Relaxed surfaces of NbIrNi4CuTe2 (I-4m2)

Miller indices refer to the conventional cell with roughly a = 3.8 Å, c = 21.0 Å. A slab's termination, or an adsorbate's site, needn't be the most stable one. Unless it was free, the lattice is the bulk crystal's, which may come from another functional.

A (001) slab (4 Cu, 4 Ir, 4 Nb, 16 Ni and 8 Te atoms), relaxed in r2SCAN with the first 18 atoms held:
36
Lattice="3.7943 0 0 0 7.5886 0 0 0 33.9413" pbc="T T F"
Ir 0 0 12.605
Nb 1.897 1.897 12.605
Ir 0 3.794 12.605
Nb 1.897 5.691 12.605
Ni 1.897 0 14.442
Ni 0 1.897 14.39
Ni 1.897 3.794 14.442
Ni 0 5.691 14.39
Te 0 0 16.121
Te 0 3.794 16.121
Cu 0 1.897 17.821
Cu 0 5.691 17.821
Te 1.897 1.897 19.521
Te 1.897 5.691 19.521
Ni 1.897 0 21.199
Ni 1.897 3.794 21.199
Ni 0 1.897 21.252
Ni 0 5.691 21.252
Cu 1.897 0.466 7.329
Te 0 3.849 9.016
Te 0 7.536 8.971
Cu 1.897 1.983 9.185
Ni 0 1.887 10.787
Ni 1.897 3.855 10.792
Ni 0 5.694 10.775
Ni 1.897 7.56 10.817
Ir 1.897 1.898 23.029
Ir 1.897 5.692 23.029
Nb 0 0 23.05
Nb 0 3.795 23.05
Ni 1.897 0 24.848
Ni 0 1.897 24.85
Ni 1.897 3.794 24.848
Ni 0 5.692 24.85
Te 1.897 1.897 26.506
Te 1.897 5.692 26.506
